Relaxed structures: P63/mmc Hf(0001) on Pm-3m Cu3Au(111)

3 cells of Hf(0001) on 1 of Cu3Au(111), with [01-10] along [10-1]; the film is strained by −4.4% and −4.4% in the plane and +1.8% along its normal. The learned potential PET-MAD placed the film on the substrate, for up to three pairs of terminations. DFT then relaxed up to 6 Å on each side of the interface, with the rest of the substrate held and the rest of the film rigid, and the same atoms of each slab alone.

The interface (Au6Cu18Hf15), relaxed in r2SCAN+rVV10:
39
Lattice="5.2693 0 0 -2.6347 4.5633 0 0 0 38.4" pbc="T T F"
Au 2.637 1.525 7.516
Cu 0.002 1.471 7.631
Cu -1.36 3.833 7.631
Cu 1.362 3.831 7.632
Cu 1.331 0.769 9.715
Cu 3.94 0.771 9.716
Au 0.002 3.044 9.732
Cu 2.636 3.032 9.714
Au 0.001 0.002 11.85
Cu 2.635 0.004 11.853
Cu 1.32 2.282 11.854
Cu 3.948 2.281 11.852
Au 2.628 1.526 13.997
Cu -0.009 1.552 13.973
Cu -1.329 3.81 13.998
Cu 1.316 3.808 13.997
Cu 1.241 0.772 16.1
Cu 3.994 0.764 16.106
Cu 2.626 3.006 16.186
Au -0.014 3.068 16.162
Cu 2.603 0.312 18.105
Au 5.249 0 18.37
Cu -1.229 2.37 18.418
Cu 1.258 2.379 18.41
Hf 0.121 4.252 20.64
Hf 0.102 1.288 20.777
Hf 2.723 2.748 20.751
Hf 3.601 1.229 23.24
Hf -1.621 4.282 23.21
Hf 0.981 2.796 23.265
Hf 0.103 1.249 25.878
Hf 2.738 2.77 25.878
Hf 0.103 4.291 25.878
Hf 3.614 1.242 28.475
Hf 0.98 2.763 28.475
Hf -1.655 4.284 28.475
Hf 0.101 1.243 30.962
Hf 2.736 2.764 30.962
Hf 0.101 4.285 30.962

The strained slab of P63/mmc Hf(0001) alone (Hf15), relaxed in r2SCAN+rVV10:
15
Lattice="5.2693 0 0 -2.6347 4.5633 0 0 0 24" pbc="T T F"
Hf 0.105 1.267 6.912
Hf 2.74 2.788 6.914
Hf 0.105 4.31 6.911
Hf 3.621 1.273 9.345
Hf 0.986 2.795 9.344
Hf -1.648 4.316 9.345
Hf 0.106 1.27 11.999
Hf 2.741 2.791 11.999
Hf 0.106 4.312 11.999
Hf 3.617 1.263 14.596
Hf 0.983 2.784 14.596
Hf -1.652 4.305 14.596
Hf 0.104 1.265 17.083
Hf 2.739 2.786 17.083
Hf 0.104 4.307 17.083
